Relaxed structures: BeCu2I4

Films of BeCu2I4 with (101) faces were cut to different thicknesses. Each has the bulk's composition, and bare surfaces. Indices refer to the conventional cell of the ordered crystal (I-42m). The in-plane lattice was held at the bulk's, and all atoms relaxed.

BeCu2I4 (I-42m), relaxed in r2SCAN+D4:
{"group": "I-42m", "cell": {"a": 6.003, "c": 11.283}, "sites": [["Be", "2a", 0, 0, 0], ["Cu", "4d", 0, 0.5, 0.25], ["I", "8i", 0.2389, 0.2389, 0.1178]]}

The (101) surface of BeCu2I4 (I-42m), 5.3 Å film, relaxed in HSE06:
7
Lattice="7.1374 -0.0363 0 -2.6173 5.5601 0 0 0 16.7575" pbc="T T F"
I 1.997 2.75 6.463
I 5.649 0.686 7.564
Cu 1.08 0.763 7.736
Be 2.008 4.157 8.379
Cu 5.214 2.709 9.022
I -0.254 4.699 9.193
I 3.099 3.269 10.295

The (101) surface of BeCu2I4 (I-42m), 5.3 Å film, relaxed in PBEsol:
7
Lattice="6.9887 0 0 -2.5353 5.386 0 0 0 16.7575" pbc="T T F"
I 1.978 2.638 6.464
I 5.519 0.722 7.521
Cu 1.026 0.748 7.774
Be 1.993 4.034 8.379
Cu 5.141 2.685 8.983
I -0.238 4.591 9.237
I 3.077 3.156 10.293

The (101) surface of BeCu2I4 (I-42m), 5.3 Å film, relaxed in r2SCAN:
7
Lattice="7.1004 -0.005 0 -2.5797 5.4803 0 0 0 16.7575" pbc="T T F"
I 1.993 2.691 6.457
I 5.62 0.723 7.538
Cu 1.05 0.761 7.765
Be 2.021 4.104 8.379
Cu 5.215 2.722 8.993
I -0.247 4.656 9.219
I 3.127 3.225 10.301

The (101) surface of BeCu2I4 (I-42m), 5.3 Å film, relaxed in r2SCAN+D4:
7
Lattice="7.0601 0.006 0 -2.5566 5.4313 0 0 0 16.7575" pbc="T T F"
I 1.984 2.668 6.452
I 5.579 0.73 7.514
Cu 1.039 0.748 7.766
Be 2.016 4.072 8.379
Cu 5.2 2.707 8.991
I -0.235 4.628 9.243
I 3.118 3.202 10.306

The (101) surface of BeCu2I4 (I-42m), 10.5 Å film, relaxed in HSE06:
14
Lattice="7.1374 -0.0363 0 -2.6173 5.5601 0 0 0 22.0097" pbc="T T F"
I 2.111 2.827 6.361
I 5.644 0.821 7.625
Cu 1.072 0.857 7.565
Be 2.031 4.258 8.249
I -0.263 4.726 8.956
Cu 5.534 2.513 9.638
I 3.068 3.224 10.186
I -0.532 1.53 11.824
Cu 2.965 4.699 12.371
I 0.433 5.053 13.053
Be -0.667 2.988 13.76
Cu 2.565 1.559 14.444
I 4.199 3.537 14.385
I 0.384 2.014 15.648

The (101) surface of BeCu2I4 (I-42m), 10.5 Å film, relaxed in PBEsol:
14
Lattice="6.9887 0 0 -2.5353 5.386 0 0 0 22.0097" pbc="T T F"
I 2.045 2.71 6.431
I 5.476 0.849 7.662
Cu 0.986 0.854 7.699
Be 1.979 4.12 8.327
I -0.29 4.605 9.073
Cu 5.442 2.442 9.672
I 3.014 3.068 10.244
I -0.449 1.438 11.766
Cu 2.94 4.554 12.338
I 0.472 4.963 12.937
Be -0.6 2.906 13.683
Cu 2.549 1.59 14.311
I 4.146 3.513 14.348
I 0.444 1.957 15.579

The (101) surface of BeCu2I4 (I-42m), 10.5 Å film, relaxed in r2SCAN:
14
Lattice="7.1004 -0.005 0 -2.5797 5.4803 0 0 0 22.0097" pbc="T T F"
I 2.064 2.762 6.38
I 5.583 0.845 7.635
Cu 1.014 0.861 7.642
Be 2.009 4.193 8.28
I -0.293 4.671 9.01
Cu 5.52 2.486 9.653
I 3.065 3.15 10.22
I -0.485 1.479 11.79
Cu 2.984 4.639 12.357
I 0.482 5.036 12.999
Be -0.615 2.957 13.73
Cu 2.586 1.601 14.368
I 4.208 3.545 14.375
I 0.452 2.004 15.63

The (101) surface of BeCu2I4 (I-42m), 10.5 Å film, relaxed in r2SCAN+D4:
14
Lattice="7.0601 0.006 0 -2.5566 5.4313 0 0 0 22.0097" pbc="T T F"
I 2.047 2.743 6.383
I 5.537 0.852 7.637
Cu 1 0.855 7.658
Be 1.997 4.157 8.292
I -0.29 4.641 9.043
Cu 5.497 2.466 9.665
I 3.046 3.104 10.226
I -0.456 1.456 11.783
Cu 2.977 4.598 12.344
I 0.485 5.006 12.967
Be -0.599 2.934 13.718
Cu 2.58 1.599 14.351
I 4.195 3.537 14.372
I 0.459 1.995 15.627

The (101) surface of BeCu2I4 (I-42m), 15.8 Å film, relaxed in HSE06:
21
Lattice="7.1374 -0.0363 0 -2.6173 5.5601 0 0 0 27.2619" pbc="T T F"
I 2.114 2.856 6.283
Cu 1.087 0.884 7.496
I 5.657 0.851 7.55
Be 2.044 4.286 8.171
I -0.246 4.758 8.893
Cu 5.553 2.54 9.569
I 3.083 3.255 10.104
I -0.475 1.552 11.739
Cu 2.947 4.738 12.279
I 0.446 5.131 13.026
Be -0.629 3.055 13.631
I 4.224 3.513 14.236
Cu 2.933 1.336 14.983
I 0.431 1.979 15.523
I 3.989 0.286 17.157
Cu 0.35 3.487 17.693
I 4.952 3.809 18.369
Be 3.857 1.744 19.091
I 1.584 2.33 19.712
Cu -0.049 0.349 19.766
I 4.914 0.778 20.979

The (101) surface of BeCu2I4 (I-42m), 15.8 Å film, relaxed in PBEsol:
21
Lattice="6.9887 0 0 -2.5353 5.386 0 0 0 27.2619" pbc="T T F"
I 2.064 2.757 6.42
Cu 1.025 0.902 7.711
I 5.512 0.896 7.657
Be 2.009 4.166 8.316
I -0.252 4.657 9.091
Cu 5.474 2.49 9.668
I 3.039 3.108 10.225
I -0.406 1.452 11.747
Cu 2.907 4.603 12.309
I 0.466 5.018 13.005
Be -0.593 2.948 13.631
I 4.125 3.451 14.257
Cu 2.89 1.305 14.953
I 0.44 1.85 15.515
I 3.958 0.251 17.036
Cu 0.346 3.366 17.594
I 4.861 3.773 18.171
Be 3.798 1.719 18.946
Cu -0.048 0.397 19.551
I 1.551 2.321 19.605
I 4.849 0.779 20.842

The (101) surface of BeCu2I4 (I-42m), 15.8 Å film, relaxed in r2SCAN:
21
Lattice="7.1004 -0.005 0 -2.5797 5.4803 0 0 0 27.2619" pbc="T T F"
I 2.064 2.796 6.327
Cu 1.028 0.895 7.605
I 5.595 0.879 7.584
Be 2.019 4.226 8.226
I -0.277 4.71 8.979
Cu 5.534 2.52 9.606
I 3.074 3.182 10.161
I -0.449 1.492 11.729
Cu 2.946 4.68 12.289
I 0.473 5.09 13.015
Be -0.607 3.004 13.631
I 4.197 3.496 14.247
Cu 2.937 1.329 14.973
I 0.458 1.918 15.533
I 4.01 0.276 17.101
Cu 0.373 3.438 17.656
I 4.968 3.832 18.283
Be 3.877 1.754 19.035
Cu -0.024 0.4 19.657
I 1.599 2.345 19.678
I 4.952 0.808 20.935

The (101) surface of BeCu2I4 (I-42m), 15.8 Å film, relaxed in r2SCAN+D4:
21
Lattice="7.0601 0.006 0 -2.5566 5.4313 0 0 0 27.2619" pbc="T T F"
I 2.028 2.771 6.352
Cu 0.999 0.882 7.643
I 5.534 0.88 7.606
Be 1.992 4.185 8.261
I -0.289 4.676 9.037
Cu 5.495 2.495 9.636
I 3.041 3.132 10.188
I -0.43 1.465 11.736
Cu 2.931 4.639 12.293
I 0.471 5.058 13.007
Be -0.598 2.976 13.631
I 4.177 3.484 14.255
Cu 2.931 1.322 14.969
I 0.459 1.883 15.526
I 4.023 0.277 17.074
Cu 0.394 3.411 17.626
I 4.955 3.827 18.225
Be 3.88 1.756 19.001
Cu -0.001 0.411 19.619
I 1.613 2.352 19.656
I 4.947 0.827 20.91

The (101) surface of BeCu2I4 (I-42m), 21.0 Å film, relaxed in HSE06:
28
Lattice="7.1374 -0.0363 0 -2.6173 5.5601 0 0 0 32.514" pbc="T T F"
I 2.121 2.872 6.215
Cu 1.092 0.9 7.428
I 5.664 0.867 7.478
Be 2.051 4.303 8.102
I -0.239 4.775 8.823
Cu 5.559 2.557 9.495
I 3.092 3.273 10.035
I -0.463 1.569 11.663
Cu 2.963 4.755 12.212
I 0.461 5.151 12.952
Be -0.611 3.073 13.554
I 4.244 3.533 14.17
Cu 2.954 1.352 14.915
I 0.45 1.998 15.443
I 4.053 0.298 17.071
Cu 0.338 3.517 17.599
I 4.973 3.876 18.344
Be 3.901 1.801 18.96
I 1.616 2.298 19.562
Cu 0.327 0.118 20.302
I 4.965 0.729 20.851
I -1.231 4.634 22.479
Cu 4.887 2.24 23.019
I 2.352 2.599 23.691
Be 1.256 0.533 24.412
I 6.123 1.083 25.036
Cu 1.872 4.664 25.086
I -0.302 5.127 26.299

The (101) surface of BeCu2I4 (I-42m), 21.0 Å film, relaxed in PBEsol:
28
Lattice="6.9887 0 0 -2.5353 5.386 0 0 0 32.514" pbc="T T F"
I 2.095 2.789 6.42
Cu 1.054 0.932 7.707
I 5.54 0.925 7.652
Be 2.038 4.197 8.317
I -0.222 4.688 9.091
Cu 5.502 2.52 9.663
I 3.068 3.138 10.228
I -0.378 1.481 11.74
Cu 2.94 4.631 12.315
I 0.495 5.05 13
Be -0.564 2.977 13.622
I 4.159 3.484 14.268
Cu 2.919 1.335 14.953
I 0.463 1.874 15.5
I 4.014 0.256 17.014
Cu 0.329 3.406 17.561
I 4.872 3.82 18.246
Be 3.819 1.75 18.892
I 1.547 2.255 19.514
Cu 0.312 0.104 20.199
I 4.853 0.654 20.774
I -1.155 4.44 22.286
Cu 4.759 2.17 22.851
I 2.283 2.577 23.423
Be 1.221 0.522 24.197
Cu 1.828 4.586 24.807
I 5.964 1.125 24.862
I -0.265 4.967 26.095

The (101) surface of BeCu2I4 (I-42m), 21.0 Å film, relaxed in r2SCAN:
28
Lattice="7.1004 -0.005 0 -2.5797 5.4803 0 0 0 32.514" pbc="T T F"
I 2.087 2.823 6.276
I 5.619 0.905 7.532
Cu 1.053 0.919 7.551
Be 2.042 4.253 8.177
I -0.254 4.736 8.93
Cu 5.555 2.546 9.553
I 3.095 3.209 10.112
I -0.434 1.515 11.676
Cu 2.966 4.702 12.245
I 0.491 5.115 12.965
Be -0.59 3.027 13.577
I 4.217 3.52 14.208
Cu 2.955 1.35 14.929
I 0.47 1.939 15.474
I 4.052 0.278 17.04
Cu 0.343 3.468 17.585
I 4.967 3.873 18.306
Be 3.889 1.788 18.937
I 1.592 2.286 19.549
Cu 0.333 0.115 20.269
I 4.955 0.704 20.838
I -1.179 4.544 22.402
Cu 4.866 2.221 22.961
I 2.358 2.619 23.584
Be 1.267 0.541 24.337
I 6.09 1.126 24.982
Cu 1.887 4.659 24.963
I -0.239 5.076 26.238

The (101) surface of BeCu2I4 (I-42m), 21.0 Å film, relaxed in r2SCAN+D4:
28
Lattice="7.0601 0.006 0 -2.5566 5.4313 0 0 0 32.514" pbc="T T F"
I 2.04 2.792 6.326
Cu 1.009 0.903 7.615
I 5.544 0.901 7.576
Be 2.002 4.206 8.235
I -0.279 4.697 9.01
Cu 5.504 2.516 9.605
I 3.05 3.153 10.163
I -0.426 1.483 11.704
Cu 2.94 4.655 12.274
I 0.476 5.077 12.975
Be -0.592 2.992 13.598
I 4.185 3.505 14.24
Cu 2.935 1.339 14.941
I 0.459 1.898 15.489
I 4.057 0.275 17.025
Cu 0.354 3.442 17.573
I 4.948 3.864 18.274
Be 3.883 1.782 18.916
I 1.596 2.287 19.539
Cu 0.351 0.119 20.24
I 4.941 0.691 20.81
I -1.118 4.509 22.351
Cu 4.87 2.217 22.909
I 2.37 2.627 23.504
Be 1.294 0.556 24.279
I 6.089 1.158 24.938
Cu 1.917 4.648 24.899
I -0.196 5.057 26.188
